Relaxed structures from a DFT study of F on O's site in amorphous Ga2O3

They can include metastable forms and reference structures, such as a clean host or a free molecule. Learned potentials proposed many of the starting structures, and made any amorphous part.

A periodic cell (1 F, 72 Ga and 107 O atoms, charge +1), relaxed in r2SCAN:
180
Lattice="12.8758 0 0 0 12.8758 0 0 0 12.8758" pbc="T T T"
O 0.058 3.08 0.048
Ga 1.1 7.623 0.118
Ga 10.999 9.493 0.134
O 1.694 0.776 0.174
O 2.986 3.481 0.169
O 7.897 6.219 0.316
O 2.534 8.892 0.254
O 1.181 11.049 0.349
Ga 11.327 2.223 0.714
Ga 3.853 7.822 0.843
O 12.546 8.654 0.807
Ga 1.537 2.448 0.887
Ga 4.75 3.123 0.937
O 2.587 6.474 0.862
O 8.305 12.077 0.934
O 11.998 0.466 1.034
O 4.672 1.23 1.116
Ga 6.962 10.781 1.13
O 10.763 4.341 1.218
Ga 6.726 7.403 1.204
O 6.338 4.093 1.288
O 9.518 2.073 1.435
O 7.585 9.043 1.395
Ga 12.217 5.433 1.527
O 10.409 9.44 1.918
Ga 8.852 0.497 2.133
Ga 1.301 10.598 2.12
Ga 2.65 5.177 2.171
O 4.816 8.643 2.188
O 5.588 11.438 2.156
O 3.863 3.759 2.529
O 0.816 4.836 2.5
Ga 5.487 0.367 2.567
O 11.733 2.352 2.648
O 11.406 6.733 2.571
Ga 11.931 8.502 2.618
O 1.569 2.328 2.747
O 2.842 11.245 2.728
O 7.168 1.138 2.753
O 6.291 6.469 2.776
Ga 8.851 9.246 2.839
Ga 11.967 0.264 2.893
Ga 6.988 4.747 2.86
Ga 9.996 3.232 2.989
O 0.958 8.887 2.987
O 8.808 4.748 3.071
Ga 4.311 10.332 3.131
O 12.832 11.434 3.176
O 10.156 12.782 3.317
Ga 0.115 3.37 3.55
O 3.367 6.328 3.469
O 8.855 7.541 3.638
O 8.019 10.668 3.58
Ga 10.089 6.019 3.695
Ga 3.181 2.465 3.78
Ga 4.913 7.413 3.757
O 4.429 1.016 3.938
O 11.186 4.406 4.059
O 6.414 3.644 4.263
Ga 7.38 2.002 4.448
O 9.219 2.173 4.41
O 11.393 9.109 4.389
Ga 1.956 8.47 4.483
O 3.743 8.871 4.461
O 12.222 0.896 4.678
O 6.199 8.385 4.747
Ga 12.564 10.486 4.787
O 4.715 11.227 4.841
Ga 10.329 0.701 5.092
O 2.272 1.383 5.148
Ga 7.699 7.414 5.108
O 6.933 0.319 5.243
O 3.107 3.825 5.221
Ga 3.151 5.655 5.233
Ga 7.781 11.439 5.187
O 0.407 3.826 5.324
Ga 3.619 12.77 5.324
O 10.714 6.465 5.436
O 1.745 6.907 5.43
O 4.979 6.084 5.581
O 1.098 9.593 5.68
Ga 10.543 8.258 5.818
Ga 5.207 9.679 5.767
Ga 6.191 4.528 5.95
Ga 11.824 4.933 5.86
O 7.738 5.665 5.884
Ga 0.564 0.185 5.963
O 9.316 12.106 5.976
O 12.051 11.656 6.093
O 2.117 11.963 6.095
Ga 1.704 2.823 6.189
O 8.735 8.495 6.188
O 6.822 10.469 6.486
O 6.841 2.724 6.611
Ga 6.298 0.845 6.87
O 10.292 1.414 6.886
O 4.542 0.424 7.043
O 0.506 1.587 7.171
O 12.793 5.968 7.248
O 4.529 8.679 7.174
Ga 1.905 10.391 7.225
Ga 1.35 7.092 7.258
O 11.261 9.105 7.261
O 11.014 4.166 7.417
O 2.984 6.131 7.513
Ga 4.99 6.884 7.512
Ga 7.525 9.141 7.647
Ga 9.327 0.008 7.668
O 5.237 4.859 7.747
Ga 8.253 6.045 7.703
O 6.878 7.328 7.746
Ga 11.691 10.86 7.812
O 2.385 3.147 7.879
O 7.675 0.737 8.098
Ga 11.112 2.467 8.137
Ga 7.976 2.69 8.177
O 1.446 8.654 8.22
O 0.581 11.314 8.168
Ga 3.379 4.56 8.329
O 9.856 6.604 8.315
O 3.486 10.776 8.26
O 7.699 4.498 8.6
Ga 11.499 5.641 8.578
Ga 3.901 12.548 8.642
O 10.57 12.076 8.708
Ga 1.273 1.974 8.912
Ga 10.533 8.459 8.908
O 8.893 9.226 8.884
Ga 4.558 9.312 9.013
O 2.275 0.384 9.24
O 9.468 2.409 9.225
O 6.4 9.867 9.163
O 12.338 2.2 9.441
F 6.172 2.563 9.395
O 4.728 7.402 9.443
Ga 5.966 4.523 9.472
O 11.891 7.36 9.501
O 11.68 9.948 9.655
Ga 0.442 8.947 9.827
Ga 1.041 11.984 9.791
O 5.268 12.616 9.919
O 4.081 4.296 9.987
O 12.25 4.898 10.175
Ga 7.873 9.722 10.383
O 1.576 2.986 10.51
O 1.527 10.382 10.537
Ga 10.789 11.736 10.635
O 4.223 9.678 10.84
O 8.935 11.121 10.764
O 12.624 12.683 10.838
O 6.432 5.532 10.906
Ga 5.774 7.279 10.939
Ga 5.734 1.497 11.012
Ga 12.625 3.245 11.008
Ga 9.201 2.045 11.062
O 7.441 8.081 11.113
Ga 5.199 11.204 11.132
Ga 3.246 3.199 11.226
Ga 12.134 6.479 11.181
O 0.766 7.728 11.175
O 3.9 1.44 11.262
O 7.446 1.052 11.377
O 9.924 0.415 11.528
O 10.257 6.039 11.603
O 10.823 2.897 11.767
O 9.958 8.665 11.809
O 8.432 3.658 11.857
Ga 8.307 12.367 11.947
O 5.549 3.179 12.002
Ga 8.889 7.245 11.983
Ga 2.583 10.325 12.021
O 6.718 10.981 12.121
O 11.343 11.115 12.347
Ga 6.906 4.495 12.421
Ga 9.972 4.455 12.437
O 3.861 11.641 12.392
Ga 12.833 12.292 12.661
Ga 3.429 0.459 12.799
O 5.341 7.333 12.774
O 12.874 6.058 12.854

A periodic cell (1 F, 72 Ga and 107 O atoms, charge +1), relaxed in HSE06:
180
Lattice="12.8758 0 0 0 12.8758 0 0 0 12.8758" pbc="T T T"
O 0.061 3.078 0.04
Ga 1.096 7.628 0.109
O 1.698 0.783 0.182
O 2.987 3.477 0.161
O 2.534 8.885 0.221
Ga 11.011 9.485 0.151
O 7.899 6.224 0.308
O 1.172 11.054 0.357
Ga 11.339 2.23 0.728
Ga 3.852 7.832 0.828
O 12.562 8.662 0.829
Ga 1.538 2.453 0.885
Ga 4.749 3.126 0.931
O 2.588 6.486 0.868
O 8.299 12.086 0.935
O 12.001 0.469 1.04
O 4.67 1.236 1.12
Ga 6.957 10.791 1.137
O 10.776 4.337 1.207
Ga 6.735 7.405 1.192
O 6.332 4.103 1.288
O 9.531 2.079 1.446
O 7.574 9.051 1.403
Ga 12.217 5.439 1.524
O 10.41 9.425 1.928
Ga 8.851 0.506 2.124
Ga 1.29 10.599 2.126
Ga 2.652 5.188 2.172
O 4.798 8.655 2.18
O 5.592 11.445 2.171
O 3.853 3.762 2.515
O 0.818 4.845 2.493
Ga 5.485 0.375 2.568
O 11.409 6.731 2.572
Ga 11.935 8.496 2.63
O 1.573 2.349 2.741
O 11.741 2.355 2.657
O 2.836 11.237 2.716
O 7.168 1.139 2.75
O 6.294 6.476 2.76
Ga 8.848 9.241 2.839
Ga 11.957 0.254 2.897
Ga 6.993 4.754 2.856
Ga 10.004 3.233 2.996
O 0.958 8.894 3.008
O 8.813 4.749 3.064
Ga 4.304 10.343 3.135
O 12.825 11.428 3.183
O 10.147 12.796 3.313
Ga 0.122 3.382 3.542
O 3.389 6.327 3.468
O 8.854 7.54 3.641
O 8.029 10.661 3.59
Ga 10.091 6.019 3.692
Ga 4.916 7.433 3.727
Ga 3.18 2.47 3.776
O 4.426 1.018 3.933
O 11.187 4.41 4.055
O 6.435 3.652 4.266
Ga 7.384 2.005 4.434
O 9.22 2.179 4.415
O 11.404 9.101 4.396
Ga 1.965 8.476 4.495
O 3.749 8.876 4.454
O 12.212 0.872 4.681
O 6.192 8.367 4.75
Ga 12.568 10.478 4.793
O 4.698 11.224 4.849
Ga 10.325 0.71 5.091
O 2.284 1.392 5.142
Ga 7.698 7.408 5.109
O 6.933 0.332 5.241
O 3.093 3.836 5.207
Ga 3.172 5.659 5.224
Ga 7.784 11.447 5.184
O 0.399 3.817 5.319
Ga 3.613 12.78 5.328
O 10.721 6.461 5.428
O 1.782 6.914 5.445
O 4.984 6.064 5.605
O 1.112 9.602 5.682
Ga 10.543 8.25 5.815
Ga 5.209 9.674 5.762
Ga 11.827 4.932 5.858
O 7.739 5.667 5.891
Ga 0.55 0.178 5.971
Ga 6.197 4.531 5.957
O 9.309 12.129 5.97
O 12.056 11.641 6.102
O 2.107 11.974 6.093
Ga 1.706 2.824 6.181
O 8.737 8.484 6.182
O 6.831 10.457 6.467
O 6.825 2.738 6.624
Ga 6.293 0.862 6.861
O 10.312 1.407 6.895
O 4.545 0.422 7.044
O 0.526 1.584 7.162
O 12.799 5.973 7.24
O 4.545 8.681 7.178
Ga 1.898 10.402 7.23
Ga 1.362 7.086 7.268
O 11.255 9.103 7.255
O 11.027 4.169 7.418
Ga 4.991 6.884 7.521
O 2.989 6.143 7.552
Ga 7.53 9.133 7.631
Ga 9.33 0.017 7.664
Ga 8.252 6.044 7.706
O 6.882 7.326 7.739
O 5.233 4.865 7.767
Ga 11.685 10.851 7.818
O 2.378 3.163 7.871
O 7.677 0.749 8.078
Ga 11.095 2.48 8.148
Ga 7.958 2.696 8.187
O 1.431 8.655 8.217
O 3.484 10.777 8.249
O 0.572 11.314 8.173
Ga 3.379 4.562 8.338
O 9.86 6.595 8.305
O 7.689 4.502 8.604
Ga 11.509 5.643 8.573
Ga 3.896 12.546 8.639
O 10.538 12.043 8.709
Ga 1.275 1.977 8.898
Ga 10.539 8.447 8.893
O 8.897 9.21 8.871
Ga 4.572 9.32 9.01
O 6.414 9.866 9.146
O 2.268 0.382 9.239
O 9.455 2.414 9.226
O 12.34 2.202 9.428
F 6.171 2.566 9.402
Ga 5.958 4.527 9.481
O 11.884 7.349 9.497
O 4.754 7.415 9.452
O 11.679 9.936 9.647
Ga 0.443 8.951 9.825
Ga 1.031 11.988 9.792
O 5.251 12.619 9.922
O 4.076 4.284 9.993
O 12.249 4.894 10.175
Ga 7.874 9.706 10.352
O 1.571 2.978 10.5
O 1.52 10.389 10.539
Ga 10.776 11.718 10.64
O 4.222 9.705 10.823
O 8.933 11.077 10.805
O 12.611 12.665 10.843
O 6.425 5.522 10.919
Ga 5.793 7.274 10.944
Ga 5.734 1.502 11.017
Ga 12.624 3.239 11
Ga 9.2 2.031 11.062
O 7.46 8.078 11.112
Ga 5.185 11.221 11.144
Ga 3.233 3.191 11.223
Ga 12.121 6.476 11.177
O 0.743 7.733 11.173
O 3.906 1.444 11.274
O 7.442 1.042 11.368
O 9.901 0.392 11.505
O 10.25 6.009 11.588
O 10.826 2.874 11.769
O 10.011 8.615 11.832
O 8.438 3.641 11.87
Ga 8.288 12.352 11.944
O 5.563 3.17 12.012
Ga 8.905 7.231 11.979
Ga 2.57 10.338 12.022
O 6.695 11.014 12.14
Ga 9.982 4.433 12.43
Ga 6.914 4.482 12.425
O 11.336 11.105 12.352
O 3.843 11.649 12.393
Ga 12.815 12.283 12.665
Ga 3.427 0.467 12.807
O 5.348 7.355 12.77
O 12.861 6.074 12.853

A periodic cell (1 F, 72 Ga and 107 O atoms, charge -1), relaxed in r2SCAN:
180
Lattice="12.8758 0 0 0 12.8758 0 0 0 12.8758" pbc="T T T"
O 12.773 6.234 0
Ga 1.139 7.683 0.087
O 2.999 3.541 0.159
O 2.608 8.958 0.168
Ga 11.151 9.539 0.185
O 1.283 11.169 0.26
O 8.229 6.485 0.632
Ga 11.26 2.31 0.678
Ga 1.5 2.515 0.808
O 2.606 6.545 0.832
Ga 3.911 7.881 0.807
O 12.021 0.549 0.935
Ga 4.775 3.17 0.939
O 12.774 8.91 0.951
O 8.315 11.959 0.953
Ga 6.884 10.719 1.054
O 4.532 1.313 1.203
O 10.704 4.307 1.167
O 6.338 4.158 1.316
Ga 6.833 7.416 1.304
O 9.471 2.032 1.407
Ga 12.155 5.412 1.461
O 7.56 9.092 1.566
O 10.424 9.37 1.898
Ga 1.235 10.387 1.942
Ga 8.833 0.438 2.112
Ga 2.639 5.223 2.126
O 5.558 11.427 2.135
O 4.79 8.65 2.236
O 0.798 4.833 2.407
Ga 5.443 0.358 2.511
O 3.841 3.805 2.527
O 11.389 6.725 2.534
O 11.708 2.391 2.592
O 7.144 1.086 2.718
O 1.548 2.332 2.672
Ga 11.948 8.469 2.677
O 2.719 11.025 2.734
Ga 12.021 0.212 2.765
Ga 6.986 4.748 2.905
O 6.319 6.479 2.86
Ga 8.881 9.302 2.897
Ga 9.992 3.227 2.99
O 12.813 11.345 3.032
O 8.811 4.738 3.118
O 0.956 8.751 3.094
Ga 4.285 10.323 3.14
O 10.216 12.728 3.217
O 3.368 6.354 3.446
Ga 0.102 3.38 3.506
Ga 3.156 2.459 3.72
Ga 10.083 6.037 3.688
O 8.89 7.582 3.72
O 8.098 10.724 3.68
Ga 4.935 7.429 3.782
O 4.376 0.99 3.905
O 11.2 4.421 4.051
O 9.227 2.092 4.338
O 6.449 3.611 4.302
Ga 7.388 1.965 4.394
O 11.376 9.167 4.382
O 12.313 0.889 4.51
Ga 1.994 8.446 4.551
O 3.777 8.843 4.554
Ga 12.622 10.511 4.715
O 6.209 8.382 4.804
O 4.699 11.213 4.84
Ga 10.395 0.595 4.978
O 2.229 1.438 5.141
O 3.157 3.818 5.197
Ga 3.228 5.638 5.177
Ga 7.705 7.416 5.175
O 6.886 0.373 5.272
O 0.466 3.897 5.263
Ga 7.747 11.481 5.264
Ga 3.638 12.779 5.324
O 10.793 6.524 5.393
O 1.872 6.888 5.532
O 5.005 6.023 5.617
O 1.101 9.611 5.684
Ga 11.899 5.021 5.825
Ga 10.53 8.303 5.798
Ga 5.189 9.666 5.816
Ga 0.592 0.281 5.871
O 7.759 5.664 5.939
Ga 6.218 4.511 6.023
O 12.054 11.714 5.985
O 2.091 12.013 6.046
O 9.3 12.162 5.976
Ga 1.754 2.914 6.176
O 8.741 8.521 6.236
O 6.796 10.475 6.524
O 10.579 1.321 6.684
O 6.813 2.807 6.755
Ga 6.266 0.977 6.898
O 4.507 0.49 6.981
O 0.459 1.701 7.138
O 12.848 6.043 7.249
O 11.239 9.184 7.233
Ga 1.875 10.444 7.213
Ga 1.429 7.126 7.346
O 4.568 8.679 7.278
O 11.148 4.208 7.351
Ga 9.397 0.213 7.619
Ga 5.016 6.909 7.712
Ga 7.544 9.171 7.701
Ga 11.635 10.952 7.72
Ga 8.25 6.022 7.773
O 3.027 6.252 7.776
O 6.915 7.343 7.795
Ga 11.409 2.455 7.85
O 2.401 3.239 7.888
O 5.25 4.954 7.89
O 7.676 0.744 8.068
O 0.523 11.388 8.107
O 1.42 8.735 8.232
O 3.477 10.823 8.153
O 9.89 6.612 8.254
Ga 7.91 2.654 8.481
Ga 3.401 4.627 8.463
Ga 11.552 5.691 8.573
Ga 3.879 12.584 8.583
O 7.716 4.509 8.721
O 10.48 12.07 8.682
O 9.734 2.249 8.845
Ga 1.31 2.063 8.941
Ga 10.508 8.497 8.85
O 8.889 9.273 8.962
Ga 4.599 9.405 9.079
O 2.239 0.44 9.187
F 5.584 2.588 9.186
O 6.438 9.889 9.175
O 12.377 2.311 9.422
O 11.875 7.446 9.465
Ga 5.972 4.465 9.603
O 4.867 7.488 9.626
O 11.648 10.023 9.648
Ga 0.991 12.048 9.734
Ga 0.414 9.023 9.831
O 5.265 12.664 9.75
O 4.059 4.473 10.155
O 12.275 5.062 10.203
O 7.675 2.308 10.399
O 1.581 3.098 10.51
Ga 7.756 9.688 10.496
O 1.502 10.472 10.504
Ga 10.789 11.592 10.597
Ga 9.499 1.961 10.653
O 4.195 9.995 10.768
O 12.55 12.722 10.773
Ga 5.917 1.511 10.9
Ga 12.598 3.411 10.96
O 6.525 5.39 11.081
Ga 5.963 7.153 11.055
O 7.66 7.939 11.098
O 9.021 10.863 11.073
O 3.978 1.521 11.205
Ga 3.252 3.217 11.221
O 0.684 7.843 11.198
Ga 5.349 11.474 11.226
Ga 11.893 6.682 11.251
O 9.776 0.333 11.354
O 10.109 5.823 11.493
O 10.64 2.96 11.715
O 6.596 0.099 11.885
O 10.586 8.251 11.914
Ga 2.684 10.434 11.931
Ga 8.302 12.294 11.986
O 5.737 3.033 12.102
Ga 9.064 7.226 12.079
O 6.627 10.401 12.098
O 11.392 11.155 12.366
Ga 7.194 4.153 12.462
Ga 9.554 4.399 12.537
O 3.938 11.748 12.465
Ga 0.031 12.377 12.583
Ga 3.46 0.573 12.719
O 12.865 3.156 12.847
O 1.69 0.893 12.874
O 5.46 7.364 12.851

A periodic cell (1 F, 72 Ga and 107 O atoms, charge -1), relaxed in HSE06:
180
Lattice="12.8758 0 0 0 12.8758 0 0 0 12.8758" pbc="T T T"
O 1.698 0.885 0.011
Ga 1.139 7.685 0.077
O 2.612 8.947 0.143
O 2.997 3.53 0.154
Ga 11.158 9.53 0.196
O 1.275 11.161 0.266
O 8.222 6.493 0.626
Ga 11.269 2.312 0.686
Ga 1.5 2.509 0.805
O 2.606 6.548 0.834
Ga 3.908 7.881 0.803
O 12.026 0.546 0.947
Ga 4.774 3.168 0.936
O 8.303 11.971 0.946
O 12.781 8.904 0.963
Ga 6.883 10.723 1.053
O 4.539 1.313 1.202
O 10.717 4.309 1.159
O 6.337 4.151 1.318
Ga 6.833 7.423 1.299
O 9.48 2.04 1.411
Ga 12.153 5.424 1.458
O 7.553 9.099 1.574
O 10.429 9.365 1.907
Ga 1.228 10.387 1.951
Ga 8.831 0.448 2.099
Ga 2.638 5.223 2.122
O 5.56 11.428 2.141
O 4.78 8.651 2.231
O 0.797 4.842 2.399
Ga 5.44 0.357 2.513
O 3.829 3.801 2.514
O 11.393 6.727 2.538
O 11.711 2.4 2.597
O 7.143 1.08 2.716
O 1.545 2.349 2.668
Ga 11.952 8.468 2.688
O 2.72 11.01 2.725
Ga 12.008 0.192 2.769
O 6.319 6.478 2.846
Ga 6.994 4.752 2.896
Ga 8.88 9.297 2.897
Ga 10 3.234 2.989
O 12.808 11.334 3.042
O 8.818 4.743 3.11
O 0.954 8.753 3.109
Ga 4.283 10.322 3.143
O 10.201 12.742 3.213
O 3.377 6.35 3.44
Ga 0.102 3.397 3.496
Ga 3.147 2.456 3.715
Ga 10.086 6.039 3.687
O 8.891 7.582 3.726
O 8.109 10.71 3.696
Ga 4.938 7.431 3.765
O 4.362 0.982 3.898
O 11.2 4.429 4.048
O 9.229 2.102 4.336
O 6.474 3.614 4.298
Ga 7.394 1.964 4.38
O 11.386 9.159 4.393
O 12.298 0.863 4.509
O 3.783 8.837 4.546
Ga 2.002 8.443 4.557
Ga 12.629 10.501 4.726
O 6.204 8.36 4.809
O 4.688 11.202 4.844
Ga 10.387 0.614 4.975
O 2.224 1.438 5.138
O 3.134 3.818 5.176
Ga 3.241 5.631 5.161
Ga 7.709 7.413 5.18
O 6.89 0.383 5.271
O 0.454 3.893 5.257
Ga 7.755 11.485 5.266
Ga 3.635 12.777 5.327
O 10.797 6.523 5.39
O 1.901 6.887 5.542
O 5.008 5.989 5.615
O 1.12 9.614 5.684
Ga 11.899 5.023 5.826
Ga 10.531 8.297 5.801
Ga 5.197 9.655 5.811
Ga 0.587 0.281 5.871
O 7.76 5.668 5.947
Ga 6.227 4.513 6.017
O 12.071 11.699 5.998
O 2.086 12.02 6.047
O 9.299 12.186 5.97
Ga 1.745 2.914 6.167
O 8.745 8.509 6.241
O 6.807 10.461 6.511
O 10.586 1.324 6.688
O 6.793 2.821 6.765
Ga 6.265 0.993 6.89
O 4.513 0.484 6.977
O 0.463 1.702 7.132
O 12.848 6.053 7.245
O 11.229 9.186 7.234
Ga 1.871 10.45 7.217
O 4.584 8.682 7.284
O 11.165 4.21 7.355
Ga 1.436 7.124 7.352
Ga 9.402 0.22 7.619
Ga 5.015 6.917 7.745
Ga 7.546 9.164 7.701
Ga 11.638 10.948 7.726
Ga 8.249 6.022 7.779
O 3.026 6.268 7.816
O 6.917 7.341 7.799
Ga 11.404 2.46 7.855
O 2.391 3.257 7.876
O 5.242 4.973 7.909
O 7.681 0.76 8.05
O 3.474 10.824 8.148
O 0.523 11.383 8.119
O 1.404 8.736 8.229
O 9.891 6.602 8.251
Ga 7.907 2.658 8.489
Ga 3.396 4.633 8.468
Ga 11.558 5.695 8.572
Ga 3.876 12.584 8.578
O 7.706 4.51 8.721
O 10.472 12.059 8.677
O 9.731 2.249 8.847
Ga 10.509 8.491 8.843
Ga 1.313 2.067 8.927
O 8.887 9.252 8.964
Ga 4.61 9.419 9.079
O 2.234 0.441 9.182
F 5.587 2.595 9.197
O 6.448 9.895 9.17
O 12.383 2.309 9.415
O 11.864 7.442 9.471
Ga 5.963 4.47 9.605
O 4.88 7.506 9.639
O 11.647 10.02 9.646
Ga 0.991 12.05 9.739
O 5.252 12.666 9.75
Ga 0.415 9.029 9.831
O 4.05 4.465 10.157
O 12.268 5.058 10.203
O 7.679 2.308 10.401
O 1.581 3.094 10.499
Ga 7.759 9.684 10.491
O 1.502 10.477 10.508
Ga 10.784 11.585 10.598
Ga 9.498 1.956 10.654
O 4.196 10.013 10.759
O 12.548 12.705 10.782
Ga 5.917 1.518 10.906
Ga 12.603 3.408 10.952
O 6.514 5.39 11.082
Ga 5.968 7.154 11.065
O 7.66 7.945 11.11
O 9.017 10.86 11.064
O 3.982 1.526 11.214
Ga 3.245 3.213 11.22
O 0.671 7.848 11.196
Ga 5.345 11.484 11.225
O 9.762 0.324 11.34
Ga 11.89 6.68 11.251
O 10.109 5.823 11.497
O 10.639 2.949 11.717
O 6.596 0.1 11.869
O 10.587 8.242 11.936
Ga 2.685 10.437 11.931
Ga 8.293 12.284 11.976
O 5.74 3.032 12.107
Ga 9.065 7.221 12.079
O 6.631 10.419 12.097
O 11.385 11.144 12.37
Ga 7.191 4.155 12.464
Ga 9.565 4.391 12.531
O 3.933 11.752 12.459
Ga 0.019 12.364 12.591
Ga 3.463 0.576 12.721
O 12.868 3.139 12.835
O 12.773 6.24 12.874
O 5.459 7.372 12.853

A periodic cell (72 Ga and 108 O atoms), relaxed in r2SCAN:
180
Lattice="12.8758 0 0 0 12.8758 0 0 0 12.8758" pbc="T T T"
O 12.751 6.232 0.02
O 1.643 0.857 0.111
O 0.066 3.223 0.106
Ga 1.115 7.688 0.115
O 2.973 3.553 0.217
O 2.587 8.94 0.183
Ga 11.1 9.518 0.189
O 8.01 6.146 0.342
O 1.238 11.131 0.266
Ga 11.35 2.292 0.763
O 2.587 6.524 0.841
Ga 3.893 7.855 0.794
Ga 1.531 2.498 0.897
O 12.723 8.888 0.942
O 11.993 0.511 0.999
Ga 4.745 3.11 0.986
O 8.27 11.982 0.951
Ga 6.911 10.665 1.084
O 4.525 1.256 1.221
O 10.734 4.352 1.214
Ga 6.81 7.308 1.202
O 6.376 4.049 1.316
O 7.611 8.964 1.434
O 9.521 2.053 1.459
Ga 12.217 5.42 1.518
O 10.411 9.367 1.915
Ga 1.232 10.42 1.977
Ga 8.822 0.457 2.112
Ga 2.661 5.193 2.128
O 5.573 11.393 2.138
O 4.8 8.636 2.192
Ga 5.461 0.327 2.544
O 0.826 4.855 2.49
O 3.872 3.783 2.562
O 11.401 6.718 2.572
O 11.732 2.388 2.658
Ga 11.943 8.471 2.681
O 2.735 11.077 2.709
Ga 11.976 0.195 2.84
O 7.146 1.094 2.758
O 1.571 2.344 2.752
O 6.305 6.432 2.777
Ga 6.997 4.71 2.899
Ga 8.859 9.223 2.864
Ga 9.985 3.196 3.05
O 8.818 4.721 3.104
O 0.959 8.773 3.072
Ga 4.271 10.308 3.12
O 12.803 11.351 3.082
O 10.164 12.746 3.269
O 3.382 6.327 3.448
Ga 0.124 3.388 3.558
O 8.03 10.639 3.606
Ga 10.095 6.006 3.716
Ga 4.932 7.413 3.733
O 8.867 7.523 3.679
Ga 3.183 2.453 3.781
O 4.398 0.978 3.935
O 11.185 4.4 4.093
O 6.423 3.612 4.292
O 9.206 2.109 4.421
O 11.37 9.14 4.396
Ga 7.359 1.956 4.469
Ga 1.981 8.435 4.538
O 3.763 8.834 4.5
O 12.245 0.874 4.599
O 6.202 8.366 4.748
Ga 12.594 10.494 4.75
O 4.678 11.198 4.828
Ga 10.353 0.63 5.052
Ga 7.693 7.403 5.144
O 2.235 1.4 5.163
O 3.138 3.808 5.233
Ga 3.21 5.63 5.19
Ga 7.755 11.417 5.201
O 6.9 0.291 5.267
O 0.442 3.874 5.319
Ga 3.603 12.751 5.318
O 10.768 6.495 5.43
O 1.839 6.876 5.51
O 4.995 6.045 5.615
O 1.082 9.579 5.687
Ga 10.53 8.277 5.815
Ga 5.179 9.647 5.777
Ga 0.563 0.241 5.932
Ga 11.866 4.981 5.878
O 7.748 5.654 5.885
Ga 6.201 4.501 6.004
O 12.038 11.683 6.035
O 9.308 12.087 5.954
O 2.07 11.976 6.072
Ga 1.72 2.86 6.201
O 8.731 8.502 6.21
O 6.796 10.448 6.489
O 6.8 2.695 6.64
O 10.409 1.34 6.831
Ga 6.258 0.831 6.901
O 4.484 0.436 6.99
O 0.444 1.651 7.164
O 4.554 8.666 7.229
Ga 1.849 10.395 7.22
O 12.835 5.997 7.277
Ga 1.414 7.086 7.332
O 11.23 9.158 7.251
O 11.071 4.203 7.414
Ga 9.322 0.044 7.625
Ga 5.003 6.878 7.616
Ga 8.274 6.037 7.706
O 3.03 6.19 7.698
Ga 7.518 9.149 7.682
O 5.253 4.855 7.811
O 6.898 7.326 7.758
Ga 11.632 10.912 7.756
O 2.375 3.188 7.899
Ga 11.208 2.472 8.018
O 7.666 0.671 8.088
O 0.514 11.334 8.143
O 1.411 8.685 8.238
O 3.44 10.771 8.166
Ga 7.837 2.651 8.312
O 9.89 6.637 8.258
Ga 3.407 4.569 8.4
O 7.746 4.521 8.579
Ga 11.541 5.681 8.613
Ga 3.788 12.541 8.563
O 10.478 12.044 8.71
Ga 1.251 2.043 8.939
Ga 10.486 8.48 8.858
O 8.864 9.271 8.949
Ga 4.564 9.379 9.049
O 9.521 2.398 9.089
O 2.18 0.415 9.195
O 6.407 9.88 9.154
O 12.332 2.325 9.452
Ga 6.016 4.378 9.517
O 11.867 7.441 9.481
O 4.801 7.467 9.542
O 6.382 2.55 9.55
O 11.623 9.999 9.679
Ga 0.402 9.005 9.829
Ga 0.948 12.029 9.765
O 5.149 12.638 9.757
O 4.093 4.324 10.057
O 12.307 5.06 10.238
O 1.579 3.06 10.536
Ga 7.743 9.725 10.466
O 1.488 10.452 10.51
Ga 10.756 11.597 10.612
O 4.199 9.93 10.781
O 12.503 12.702 10.81
Ga 5.643 1.466 10.857
Ga 9.464 2.164 10.897
O 6.487 5.437 10.946
Ga 12.669 3.412 11.024
Ga 5.891 7.187 10.967
O 8.985 10.933 11.029
O 7.589 7.982 11.098
O 3.81 1.464 11.239
O 0.671 7.846 11.219
Ga 5.299 11.447 11.22
Ga 3.253 3.235 11.275
Ga 11.926 6.69 11.251
O 9.622 0.452 11.368
O 10.104 5.823 11.38
O 6.558 0.214 11.814
O 10.901 2.928 11.779
O 8.42 3.449 11.88
Ga 2.662 10.393 11.931
Ga 8.983 7.159 11.97
O 10.489 8.212 11.959
Ga 8.214 12.322 11.982
O 5.501 3.1 12.08
O 6.652 10.491 12.094
Ga 6.888 4.338 12.413
O 11.312 11.155 12.39
Ga 9.874 4.42 12.486
O 3.907 11.705 12.471
Ga 12.854 12.345 12.627
Ga 3.394 0.507 12.792
O 5.41 7.304 12.787
